Relaxed point defects in ZrGe2 (Cmcm)

Each is one defect in a periodic cell, named by the atoms that it adds and removes. Nearby atoms may have rearranged, and its site needn't be the most stable one. Unless it was free, the lattice is the bulk crystal's, which may come from another functional.

One interstitial H atom (Ge8HZr4), relaxed in r2SCAN with the lattice free:
13
Lattice="7.6593 -0.002 -0.0005 11.4887 -0.0038 3.7808 1.917 -7.731 -0.0007" pbc="T T T"
Zr 5.76 -6.064 1.03
Zr 9.554 -6.066 1.03
H 11.483 -5.328 1.042
Ge 7.66 -3.855 1.03
Ge 11.495 -3.644 1.03
Ge 5.723 -0.886 1.031
Ge 9.584 -0.891 1.03
Ge 11.486 -6.886 2.934
Ge 15.316 -6.885 2.907
Ge 13.4 -3.842 2.922
Ge 17.229 -3.843 2.921
Zr 15.313 -1.636 2.885
Zr 11.484 -1.636 2.957
